Relaxed structures: bilayer VOBr2

The layers stand free in vacuum.

One layer alone (2 Br, 1 O and 1 V atoms), relaxed in r2SCAN+rVV10:
4
Lattice="3.7273 0 0 0 3.6071 0 0 0 25.92" pbc="T T F"
Br 1.841 0 14.365
V 1.564 1.804 16.123
O 3.664 1.804 16.123
Br 1.84 0 17.88
